Relaxed structures: Tl2HSBr

Films of Tl2HSBr with (100) faces were cut to different thicknesses. Each has the bulk's composition, and bare surfaces. Indices refer to the conventional cell of the ordered crystal (P21/m). The in-plane lattice was held at the bulk's, and all atoms relaxed.

Tl2HSBr (P21/m), relaxed in PBEsol:
{"group": "P2_1/m", "cell": {"a": 6.398, "b": 4.529, "c": 9.29, "beta": 110.0}, "sites": [["Br", "2e", 0.2464, 0.25, 0.699], ["H", "2e", 0.439, 0.25, 0.2306], ["S", "2e", 0.2129, 0.25, 0.1931], ["Tl", "2e", 0.2624, 0.75, 0.4291], ["Tl", "2e", 0.2861, 0.75, 0.9992]]}

Tl2HSBr (P21/m), relaxed in HSE06:
{"group": "P2_1/m", "cell": {"a": 7.034, "b": 4.683, "c": 9.474, "beta": 110.74}, "sites": [["Br", "2e", 0.455, 0.25, 0.7087], ["H", "2e", 0.1761, 0.75, 0.7552], ["S", "2e", 0.0178, 0.75, 0.8037], ["Tl", "2e", 0.2006, 0.75, 0.425], ["Tl", "2e", 0.273, 0.25, 0.9935]]}

The (100) surface of Tl2HSBr (P21/m), 6.0 Å film, relaxed in r2SCAN:
10
Lattice="4.6552 0 0 0 9.409 0 0 0 16.4509" pbc="T T F"
S 1.164 1.062 5.932
Tl 3.491 3.336 6.179
Tl 3.491 8.848 6.926
H 1.164 1.435 7.226
Br 1.164 5.341 7.489
Br 3.491 1.851 8.962
H 3.491 5.758 9.225
Tl 1.164 7.754 9.525
Tl 1.164 3.857 10.272
S 3.491 6.131 10.519

The (100) surface of Tl2HSBr (P21/m), 6.0 Å film, relaxed in PBEsol:
10
Lattice="4.528 0 0 0 9.2913 0 0 0 16.4509" pbc="T T F"
S 1.132 1.051 6
Tl 3.396 3.266 6.222
Tl 3.396 8.727 7.001
H 1.132 1.414 7.315
Br 1.132 5.282 7.47
Br 3.396 1.821 8.981
H 3.396 5.689 9.136
Tl 1.132 7.667 9.45
Tl 1.132 3.837 10.229
S 3.396 6.052 10.451

The (100) surface of Tl2HSBr (P21/m), 6.0 Å film, relaxed in HSE06:
10
Lattice="4.6881 0 0 0 9.5739 0 0 0 16.4509" pbc="T T F"
S 1.172 1.18 5.872
Tl 3.516 3.455 6.17
Tl 3.516 9.119 6.821
H 1.172 1.518 7.174
Br 1.172 5.438 7.517
Br 3.516 1.881 8.934
H 3.516 5.801 9.277
Tl 1.172 7.774 9.63
Tl 1.172 3.864 10.281
S 3.516 6.139 10.579

The (100) surface of Tl2HSBr (P21/m), 12.0 Å film, relaxed in r2SCAN:
20
Lattice="4.6552 0 0 0 9.409 0 0 0 22.4632" pbc="T T F"
S 1.164 0.397 5.752
Tl 3.491 2.681 6.075
Tl 3.491 8.15 6.674
H 1.164 0.727 7.058
Br 1.164 4.75 7.248
Br 3.491 1.074 8.832
H 3.491 5.316 8.959
Tl 1.164 7.251 9.376
Tl 1.164 3.305 10.067
S 3.491 5.483 10.298
S 1.164 8.903 12.165
Tl 3.491 1.671 12.396
Tl 3.491 7.134 13.087
H 1.164 9.07 13.504
Br 1.164 3.902 13.631
Br 3.491 0.226 15.215
H 3.491 4.25 15.406
Tl 1.164 6.235 15.789
Tl 1.164 2.295 16.388
S 3.491 4.58 16.711

The (100) surface of Tl2HSBr (P21/m), 12.0 Å film, relaxed in PBEsol:
20
Lattice="4.528 0 0 0 9.2913 0 0 0 22.4632" pbc="T T F"
S 1.132 0.396 5.9
Tl 3.396 2.636 6.194
Tl 3.396 8.047 6.843
H 1.132 0.737 7.221
Br 1.132 4.703 7.337
Br 3.396 1.079 8.912
H 3.396 5.229 8.976
Tl 1.132 7.157 9.403
Tl 1.132 3.289 10.141
S 3.396 5.411 10.331
S 1.132 8.795 12.132
Tl 3.396 1.626 12.322
Tl 3.396 7.049 13.061
H 1.132 8.976 13.487
Br 1.132 3.836 13.551
Br 3.396 0.211 15.126
H 3.396 4.178 15.243
Tl 1.132 6.158 15.62
Tl 1.132 2.278 16.27
S 3.396 4.518 16.563

The (100) surface of Tl2HSBr (P21/m), 12.0 Å film, relaxed in HSE06:
20
Lattice="4.6881 0 0 0 9.5739 0 0 0 22.4632" pbc="T T F"
S 1.172 0.705 5.568
Tl 3.516 2.999 5.904
Tl 3.516 8.639 6.478
H 1.172 1.028 6.874
Br 1.172 5.003 7.162
Br 3.516 1.359 8.662
H 3.516 5.49 8.877
Tl 1.172 7.41 9.316
Tl 1.172 3.474 9.969
S 3.516 5.675 10.212
S 1.172 8.963 12.251
Tl 3.516 1.59 12.495
Tl 3.516 7.228 13.148
H 1.172 9.148 13.586
Br 1.172 3.705 13.802
Br 3.516 0.061 15.301
H 3.516 4.035 15.589
Tl 1.172 5.999 15.985
Tl 1.172 2.065 16.56
S 3.516 4.359 16.896

The (100) surface of Tl2HSBr (P21/m), 18.0 Å film, relaxed in r2SCAN:
30
Lattice="4.6552 0 0 0 9.409 0 0 0 28.4755" pbc="T T F"
S 1.164 2.284 5.527
Tl 3.491 9.396 5.679
Tl 3.491 3.956 6.49
Br 1.164 7.284 6.749
H 1.164 1.909 6.82
H 3.491 6.748 8.411
Br 3.491 1.467 8.607
Tl 1.164 4.662 9.332
Tl 1.164 8.638 9.554
S 3.491 6.456 9.727
Tl 3.491 2.525 11.775
Br 1.164 5.089 12.519
S 1.164 0.627 12.7
Tl 3.491 7.655 12.883
H 1.164 1.37 13.825
H 3.491 1.391 14.651
Tl 1.164 4.514 15.592
S 3.491 2.134 15.775
Br 3.491 7.08 15.957
Tl 1.164 0.235 16.7
S 1.164 5.713 18.748
Tl 3.491 3.531 18.921
Tl 3.491 7.507 19.144
Br 1.164 1.294 19.869
H 1.164 5.421 20.064
H 3.491 0.851 21.656
Br 3.491 4.885 21.727
Tl 1.164 8.214 21.985
Tl 1.164 2.773 22.796
S 3.491 0.476 22.948

The (100) surface of Tl2HSBr (P21/m), 18.0 Å film, relaxed in PBEsol:
30
Lattice="4.528 0 0 0 9.2913 0 0 0 28.4755" pbc="T T F"
S 1.132 2.204 5.746
Tl 3.396 9.247 5.89
Tl 3.396 3.86 6.731
Br 1.132 7.142 6.955
H 1.132 1.829 7.056
H 3.396 6.673 8.521
Br 3.396 1.392 8.752
Tl 1.132 4.59 9.4
Tl 1.132 8.49 9.734
S 3.396 6.363 9.851
Tl 3.396 2.526 11.813
Br 1.132 5.03 12.548
S 1.132 0.633 12.755
Tl 3.396 7.584 12.917
H 1.132 1.376 13.9
H 3.396 1.349 14.576
Tl 1.132 4.433 15.558
S 3.396 2.093 15.721
Br 3.396 6.987 15.928
Tl 1.132 0.2 16.663
S 1.132 5.654 18.624
Tl 3.396 3.527 18.741
Tl 3.396 7.427 19.076
Br 1.132 1.334 19.724
H 1.132 5.344 19.955
H 3.396 0.896 21.42
Br 3.396 4.875 21.52
Tl 1.132 8.157 21.744
Tl 1.132 2.77 22.585
S 3.396 0.522 22.729
